Relaxed structures: amorphous In43Zn30Sn14Ga13 oxide

A learned potential made each cell by melting and quenching, and DFT then relaxed it at 0 K.

A cell of the glass, with its volume free (Ga5In17O57Sn6Zn12), relaxed in r2SCAN+rVV10:
97
Lattice="10.796 0 0 0 10.796 0 0 0 10.796" pbc="T T T"
O 9.19 2.634 0.037
Zn 0.571 7.195 0.127
O 7.66 7.466 0.125
O 10.135 5.788 0.302
O 5.963 10.048 0.292
Zn 4.115 10.408 0.293
O 4.928 6.519 0.671
O 0.757 8.97 0.71
O 7.08 4.842 0.761
In 10.091 10.537 0.84
Sn 2.04 1.792 0.918
In 10.544 3.884 0.985
In 7.395 2.576 1.124
O 3.334 4.183 1.321
O 3.386 8.718 1.274
Sn 8.526 6.209 1.435
Ga 5.127 4.798 1.554
In 7.211 8.994 1.56
O 3.46 0.803 1.899
O 8.332 10.719 1.95
O 5.587 3.003 1.97
O 0.724 0.485 2.154
Ga 4.404 7.528 2.345
O 1.082 3.035 2.37
O 8.694 7.771 2.619
O 9.398 4.877 2.673
In 1.883 9.51 2.747
Ga 4.586 1.853 3.018
O 8.391 2.413 3.011
Zn 2.575 4.376 3.032
O 5.94 8.321 3.042
O 4.766 5.813 3.132
O 5.73 0.602 3.63
O 0.553 8.191 3.796
In 7.922 0.58 3.905
O 3.381 8.31 3.877
In 0.661 1.557 3.99
Ga 8.516 3.951 4.009
O 3.517 2.866 4.109
Zn 9.613 7.63 4.376
O 2.039 0.098 4.474
In 5.097 9.568 4.534
O 6.831 4.306 4.607
O 2.297 5.286 4.652
In 5.911 6.17 4.827
O 9.726 0.928 4.984
In 1.893 7.272 5.057
O 7.123 10.078 5.32
O 8.059 6.826 5.368
O 1.14 2.928 5.536
O 9.322 4.178 5.667
Sn 3.006 3.751 5.854
O 5.488 7.842 5.977
O 4.749 4.809 6.227
O 0.022 6.668 6.227
Zn 2.593 0.422 6.264
Zn 6.418 3.658 6.38
O 4.227 10.232 6.36
Zn 7.439 8.508 6.549
Ga 10.743 3.639 6.697
Zn 6.394 0.375 6.753
In 9.887 0.177 6.925
Sn 8.886 5.809 6.931
O 2.629 7.601 7.044
O 9.269 9.039 6.983
O 5.727 2.083 7.101
O 3.059 2.2 7.3
O 1.151 0.002 7.633
O 2.273 4.769 7.55
Sn 4.423 8.65 7.594
O 8.112 0.872 7.869
O 10.373 2.255 7.869
O 7.575 4.376 7.88
Zn 4.121 5.494 7.913
Sn 1.134 6.416 7.958
O 6.223 9.558 8.026
O 10.399 4.948 8.076
O 7.895 6.972 8.25
In 1.499 1.914 8.71
O 4.871 7.041 8.746
In 8.458 2.718 8.819
Zn 9.113 8.372 8.845
In 4.808 2.383 8.912
O 0.222 7.901 8.996
O 3.415 9.294 9.318
In 1.364 9.623 9.402
O 4.696 4.387 9.472
In 7.146 10.667 9.535
In 6.489 6.128 9.747
O 2.1 6.354 9.881
O 6.672 1.956 9.981
O 8.996 9.889 10.027
O 3.37 1.37 10.061
Zn 2.875 4.636 10.318
O 0.839 0.677 10.357
O 1.374 3.295 10.404
Zn 3.637 7.558 10.382

A cell of the glass, with its volume free (Ga6In18O58Sn5Zn12), relaxed in r2SCAN+rVV10:
99
Lattice="10.8351 0 0 0 10.8351 0 0 0 10.8351" pbc="T T T"
O 2.418 0.937 0.098
O 10.058 3.883 0.303
Ga 8.036 9.316 0.342
O 6.454 8.293 0.361
O 5.269 0.987 0.609
Ga 8.274 3.513 0.703
O 3.742 9.22 0.665
O 7.549 5.213 0.808
O 2.254 3.881 0.897
Sn 2.351 7.654 0.93
O 0.83 6.262 1.308
Zn 9.725 1.067 1.538
In 10.373 7.944 1.537
O 9.334 9.962 1.544
In 3.519 0.301 1.742
In 4.155 3.595 1.831
Sn 0.519 4.214 1.816
O 8.065 2.145 1.985
Zn 6.42 1.065 2.125
In 5.327 8.406 2.18
O 1.307 8.896 2.24
O 3.617 7.102 2.351
O 0.07 2.243 2.553
In 7.92 5.942 2.811
O 6.735 10.071 2.77
O 4.516 1.85 2.95
O 9.756 4.785 3.038
O 9.149 7.613 3.102
O 2.106 0.595 3.447
O 6.389 7.185 3.448
Zn 8.533 9.488 3.421
O 4.111 9.715 3.41
O 7.031 4.19 3.536
O 4.441 4.749 3.515
O 1.505 4.572 3.608
In 2.972 6.034 3.95
In 2.152 9.305 4.094
In 8.18 2.567 4.179
O 9.295 0.524 4.253
Sn 0.382 1.264 4.353
Zn 5.529 10.53 4.426
Zn 3.369 1.735 4.671
Sn 10.749 4.748 4.829
Ga 5.746 4.498 4.861
O 6.774 1.111 4.957
O 9.997 2.929 5.243
O 2.125 7.441 5.153
Zn 6.633 7.774 5.255
O 8.428 8.774 5.436
O 0.743 10.201 5.364
O 1.632 2.135 5.701
O 4.405 3.301 5.677
O 9.314 5.797 5.762
O 5.801 6.094 5.885
O 7.128 3.536 6.036
O 4.132 0.526 6.12
Zn 9.729 7.619 6.121
O 5.969 9.407 6.051
In 8.104 10.685 6.129
O 1.241 4.94 6.353
In 5.739 1.999 6.638
Zn 2.946 3.884 6.76
Ga 4.412 9.738 6.993
Zn 0.598 2.83 7.181
Ga 0.522 10.03 7.162
In 8.35 4.605 7.283
In 2.001 6.819 7.278
O 0.207 8.17 7.44
O 9.783 0.156 7.46
O 3.497 8.275 7.621
O 7.324 1.056 7.725
Ga 5.36 6.088 7.663
O 3.649 5.431 7.829
O 9.775 3.11 8.154
O 1.611 10.753 8.422
O 2.161 3.104 8.463
O 6.616 4.945 8.509
O 4.958 2.218 8.607
O 6.087 7.487 8.628
O 9.131 5.931 8.73
O 4.6 10.366 8.785
In 3.102 1.298 8.977
Sn 8.984 1.334 8.952
O 1.082 5.837 9.06
Zn 10.544 7.346 9.278
Zn 10.491 4.577 9.404
In 6.12 0.684 9.629
Zn 5.938 3.575 9.645
In 4.555 8.432 9.679
In 2.837 4.802 9.845
O 7.917 10.559 9.859
O 7.634 2.565 10.036
In 7.449 6.521 9.974
O 3.389 6.813 10.292
O 10.27 1.093 10.447
In 0.908 10.511 10.415
O 0.854 8.489 10.503
O 9.058 7.815 10.626
O 4.68 4.252 10.818

A cell of the glass, with its volume free (Ga5In17O57Sn6Zn12), relaxed in r2SCAN+rVV10:
97
Lattice="10.9059 0 0 0 10.9059 0 0 0 10.9059" pbc="T T T"
O 0.474 7.573 0.212
In 6.937 9.364 0.23
O 4.783 2.772 0.416
O 1.607 3.15 0.742
Ga 8.151 6.39 0.789
In 0.448 5.333 1.005
O 3.404 8.801 0.98
O 6.917 5.069 1.105
In 3.393 4.069 1.292
O 9.242 2.109 1.43
Zn 9.229 0.026 1.547
O 4.028 6.008 1.549
In 5.656 1.161 1.685
Ga 0.22 2.344 1.703
O 7.153 7.774 1.717
In 2.348 10.591 1.674
O 9.644 6.313 1.894
O 0.478 0.553 1.969
O 7.2 10.687 2.011
Zn 10.864 8.056 2.06
Sn 2.919 7.497 2.445
In 5.846 6.29 2.534
O 3.951 0.52 2.608
O 1.346 6.29 2.676
O 0.041 3.89 2.756
O 9.652 9.322 2.791
O 1.573 8.992 2.874
O 6.266 2.437 3.24
Zn 7.724 9.161 3.21
In 8.311 2.44 3.314
O 3.25 3.642 3.335
O 4.509 7.667 3.621
In 9.979 5.599 3.812
In 0.059 10.464 4.034
O 9.264 0.87 4.146
Zn 1.573 3.956 4.153
O 5.93 5.198 4.281
Zn 3.734 10.873 4.364
O 1.861 0.258 4.635
In 4.876 3.358 4.573
O 8.389 6.594 4.639
O 8.798 3.924 4.723
O 6.985 9.065 4.936
O 0.475 5.278 5.296
O 0.776 2.63 5.381
In 5.293 7.975 5.521
O 4.155 1.679 5.835
Sn 7.338 5.247 5.756
O 9.94 9.714 5.795
O 4.331 9.863 5.84
Zn 8.665 0.333 5.921
Zn 8.308 8.144 5.925
O 1.691 8.192 6.118
O 3.333 4.515 6.242
Sn 10.205 3.556 6.32
In 2.087 1.434 6.355
O 6.131 3.666 6.438
In 1.986 6.096 6.634
O 6.981 0.578 6.79
O 6.573 6.805 6.794
Ga 5.181 0.418 6.971
O 9.335 1.91 7.043
O 3.943 7.365 7.102
Sn 0.083 8.704 7.177
Ga 3.076 9.129 7.219
O 8.614 4.61 7.25
O 9.423 7.476 7.284
O 1.677 10.591 7.422
Sn 4.381 3.648 7.696
In 7.422 2.408 7.784
O 0.404 4.373 7.78
O 5.292 1.961 8.339
O 0.799 6.858 8.277
O 4.285 10.306 8.261
O 2.726 2.55 8.43
Zn 5.423 6.823 8.449
In 9.742 5.821 8.6
O 10.668 9.529 8.92
O 5.079 4.947 9.041
O 2.632 8.535 9.145
In 0.966 0.194 9.329
In 1.189 3.56 9.518
O 7.543 2.995 9.728
Ga 1.748 7.111 9.848
Zn 4.147 1.503 9.867
O 10.886 1.853 9.901
O 5.653 8.181 9.882
O 8.595 6.944 10.022
Sn 4.108 9.464 10.1
Zn 9.796 8.472 10.227
O 10.216 4.544 10.336
Zn 9.234 2.761 10.436
O 2.125 5.383 10.437
O 2.7 0.203 10.518
Zn 6.161 4.079 10.497
O 8.837 9.983 10.827
O 5.411 10.874 10.803

A cell of the glass, with its volume free (Ga5In17O57Sn6Zn12), relaxed in r2SCAN+rVV10:
97
Lattice="10.7299 0 0 0 10.7299 0 0 0 10.7299" pbc="T T T"
O 10 4.634 0.046
O 7.383 5.412 0.153
Zn 9.746 9.083 0.177
O 5.969 3.304 0.275
O 8.632 1.65 0.391
In 3.64 6.873 0.645
In 2.457 10.01 0.681
O 4.66 0.006 0.917
Zn 0.064 1.361 0.942
In 8.176 3.638 0.931
Ga 0.881 4.813 1.02
O 8.877 7.556 1.043
O 5.558 8.026 1.352
O 3.69 2.656 1.659
Zn 7.357 8.565 1.827
O 2.673 8.319 1.928
O 1.664 0.634 2.107
O 0.487 6.327 2.105
Zn 8.072 1.009 2.202
In 5.241 3.805 2.278
O 4.223 5.676 2.296
O 1.315 3.668 2.397
O 10.583 9.183 2.542
O 7.176 2.688 2.662
Zn 5.12 10.461 2.73
O 9.885 1.495 2.77
Sn 9.282 6.577 2.791
O 9.001 4.555 2.853
O 7.221 10.238 2.907
Ga 2.685 1.957 3.074
Sn 1.263 7.887 3.276
In 5.174 7.159 3.427
O 7.494 7.307 3.471
Zn 10.553 3.156 3.624
Sn 0.319 0.05 3.69
O 4.007 0.869 3.814
Zn 2.1 4.885 3.767
O 6.099 4.609 3.982
Ga 7.759 3.774 4.155
O 5.165 9.114 4.195
O 2.587 6.695 4.289
O 1.283 1.688 4.445
O 10.3 7.153 4.417
O 3.255 3.598 4.701
O 1.66 9.424 4.67
O 0.541 4.28 5.04
In 7.099 9.895 4.99
O 9.695 10.407 5.215
Zn 7.385 6.918 5.447
In 3.739 10.329 5.427
O 8.457 2.722 5.592
In 4.767 4.678 5.617
O 8.287 5.243 5.555
O 5.468 6.687 5.557
In 10.37 5.759 6.13
O 5.813 0.246 6.233
In 1.764 2.814 6.184
In 2.606 7.267 6.282
O 7.939 8.539 6.348
Zn 0.128 9.133 6.279
Zn 9.344 1.174 6.418
O 5.959 3.228 6.557
O 3.251 1.304 6.756
O 0.671 7.34 6.885
O 3.826 8.786 6.88
Sn 7.785 4.001 7.156
O 3.707 5.74 7.169
O 0.113 1.969 7.359
Sn 5.074 1.683 7.464
O 1.217 9.895 7.643
O 1.403 4.252 7.739
Zn 5.29 6.912 7.678
O 8.59 0.226 8.01
O 9.412 5.136 7.969
O 6.658 5.355 8.143
Sn 7.947 9.097 8.298
Zn 2.907 9.439 8.44
O 6.185 8.281 8.676
O 8.239 2.855 8.764
O 4.312 3.108 8.841
In 0.976 0.739 8.876
In 10.456 3.519 8.861
In 2.993 4.763 8.911
O 9.441 8.057 9.079
O 5.915 0.903 9.154
Ga 7.798 1.101 9.519
O 2.954 0.471 9.627
Ga 5.994 4.751 9.798
O 4.59 5.907 9.766
In 8.913 6.25 9.831
O 3.485 8.576 10.064
O 0.79 2.392 10.211
O 7.689 9.908 10.312
In 5.515 9.326 10.358
In 4.37 1.827 10.565
O 2.091 5.54 10.622
O 0.377 10.334 10.631

A cell of the glass, with its volume free (Ga6In18O59Sn5Zn13), relaxed in r2SCAN+rVV10:
101
Lattice="10.808 0 0 0 10.808 0 0 0 10.808" pbc="T T T"
In 10.655 4.258 0.156
O 2.406 7.835 0.158
Ga 2.855 2.944 0.271
O 5.131 10.054 0.28
O 5.716 3.2 0.648
O 7.22 6.825 0.734
In 3.875 6.391 0.783
Zn 0.122 1.218 0.909
In 7.07 4.707 0.925
Sn 3.188 9.661 1.119
In 5.73 1.267 1.315
In 0.812 7.42 1.442
O 10.103 5.86 1.465
O 8.174 9.367 1.626
In 6.208 8.888 1.795
O 10.619 2.981 1.949
O 3.766 0.589 2.112
O 2.606 3.157 2.091
O 4.334 8.183 2.082
O 5.205 5.496 2.152
In 8.668 7.36 2.189
O 2.242 6.012 2.285
O 0.738 0.578 2.597
O 1.945 9.047 2.643
Zn 9.843 4.544 2.921
O 7.965 4.554 2.891
O 10.391 8.127 2.998
In 4.235 3.974 3.132
O 6.156 10.688 3.099
O 5.628 2.476 3.328
Sn 1.159 2.375 3.434
Ga 0.146 9.829 3.532
O 7.14 7.863 3.605
Zn 5.634 6.687 3.681
Sn 4.534 0.801 4.029
Ga 1.897 5.696 4.065
O 0.508 4.454 4.181
Zn 7.638 9.77 4.165
Ga 2.677 8.553 4.343
O 9.388 10.453 4.345
O 2.86 2.05 4.549
In 7.216 3.578 4.574
O 3.279 4.703 4.888
O 5.916 5.129 4.964
O 1.56 7.17 5.031
O 4.276 7.415 4.999
O 3.79 9.994 4.95
O 1.146 9.663 5.149
O 0.093 2.121 5.152
O 7.921 1.921 5.524
O 5.016 1.684 5.828
O 6.77 9.976 6.001
In 9.734 0.688 6.065
O 8.62 4.752 6.127
In 10.569 3.932 6.156
Zn 0.312 8.132 6.234
Ga 3.323 2.779 6.305
Sn 4.531 5.741 6.32
O 9.191 8.14 6.256
Zn 8.034 6.636 6.425
In 5.04 8.915 6.397
Zn 2.138 10.562 6.532
Sn 6.634 1.12 6.865
O 1.635 3.712 7.122
O 6.079 7.061 7.097
O 4.431 3.937 7.331
Zn 8.218 9.244 7.415
O 2.798 1.377 7.455
O 0.387 0.182 7.591
O 3.093 6.336 7.551
O 3.42 9.42 7.619
O 8.395 0.37 7.73
O 9.856 2.901 7.992
O 0.829 8.188 8.149
O 5.504 0.109 8.235
O 6.92 2.614 8.277
In 0.993 2.03 8.366
In 8.236 4.375 8.368
O 8.606 6.428 8.485
Zn 2.235 4.959 8.591
Zn 3.621 0.3 8.925
In 2.852 7.901 8.887
Zn 10.339 7.054 9.14
In 5.154 3.437 9.322
O 7.561 8.996 9.289
Zn 0.541 9.804 9.339
In 6.677 7.046 9.375
In 8.62 1.697 9.455
O 6.507 4.988 9.51
O 0.593 5.454 9.497
Ga 6.335 10.312 9.717
O 4.712 7.408 9.893
O 3.98 1.858 10.102
O 10.077 0.392 10.254
O 3.365 4.59 10.283
O 2.273 10.392 10.25
O 1.13 2.561 10.397
O 8.718 3.65 10.453
O 10.447 8.357 10.636
O 7.263 0.752 10.713
Zn 8.972 9.61 10.77

A cell of the glass, with its volume free (Ga5In17O57Sn6Zn12), relaxed in r2SCAN+rVV10:
97
Lattice="10.8228 0 0 0 10.8228 0 0 0 10.8228" pbc="T T T"
In 9.118 3.668 0.144
Zn 2.59 10.308 0.123
O 4.832 5.072 0.327
O 1.765 8.571 0.548
In 6.26 6.562 0.762
Sn 4.198 2.146 1.006
O 7.67 4.979 1.11
O 10.268 7.48 1.075
In 7.175 0.962 1.247
Zn 9.822 9.412 1.331
O 0.229 1.265 1.47
O 4.48 7.55 1.487
O 10.318 4.531 1.612
O 3.264 0.398 1.652
O 7.71 7.501 1.948
O 5.924 10.109 1.881
O 8.396 2.547 2.134
O 3.136 3.424 2.106
In 3.758 5.463 2.136
O 5.765 2.338 2.264
Sn 9.311 6.161 2.271
Zn 4.224 9.463 2.389
O 8.469 10.263 2.429
In 1.281 7.967 2.564
Zn 1.528 0.455 2.741
Ga 7.082 9.02 2.711
In 10.421 2.673 2.819
Sn 6.955 3.861 2.817
O 1.976 6.096 2.798
O 0.292 9.729 2.953
O 5.574 5.303 3.168
O 8.149 5.337 3.736
O 10.415 7.002 3.784
O 3.115 8.749 3.789
Zn 3.121 3.093 4.002
O 2.29 1.42 4.195
In 9.507 10.148 4.32
O 10.706 3.891 4.402
O 6.571 8.378 4.391
O 10.276 1.215 4.537
Zn 6.524 6.387 4.613
In 1.028 5.627 4.681
O 7.222 3.147 4.76
O 2.847 4.704 4.978
O 5.247 0.453 5.098
Ga 3.641 7.814 5.3
O 7.886 0.007 5.439
In 8.907 4.288 5.417
Ga 6.24 1.956 5.729
O 4.552 2.856 5.672
In 3.292 0.774 5.828
O 4.873 6.465 5.781
Sn 6.286 9.753 5.833
O 2 7.239 5.995
O 9.815 8.844 6.072
O 7.809 6.111 6.296
Sn 10.745 1.464 6.43
Sn 4.206 4.66 6.445
O 10.494 5.62 6.421
Zn 0.945 8.852 6.425
Ga 9.408 7.097 6.533
O 4.415 9.055 6.526
O 1.385 10.742 6.465
O 9.345 2.944 6.924
O 1.186 2.824 7.073
O 6.572 1.667 7.53
O 6.863 9.288 7.695
O 3.563 1.006 7.865
O 9.748 0.59 8.005
O 2.923 4.567 8
O 5.575 4.73 8.043
Zn 2.09 6.621 7.996
In 10.653 4.35 8.17
In 8.874 9.558 8.2
O 1.308 8.548 8.343
Zn 2.439 10.164 8.347
Zn 8.214 2.174 8.37
In 7.371 5.86 8.379
O 9.177 7.469 8.376
In 5.139 8.344 8.506
Zn 5.197 1.357 8.831
In 2.158 2.443 8.851
O 8.621 4.383 9.047
O 3.767 6.775 9.087
O 0.75 5.899 9.214
Ga 4.228 4.86 9.416
O 6.544 7.249 9.643
O 3.91 9.524 9.649
O 1.61 0.561 9.7
O 0.144 2.965 9.744
In 0.105 7.744 9.91
O 3.715 3.019 10.035
In 10.463 0.921 10.237
O 9.777 9.68 10.209
O 8.441 1.689 10.35
O 5.586 1.221 10.666
Zn 3.411 7.788 10.703
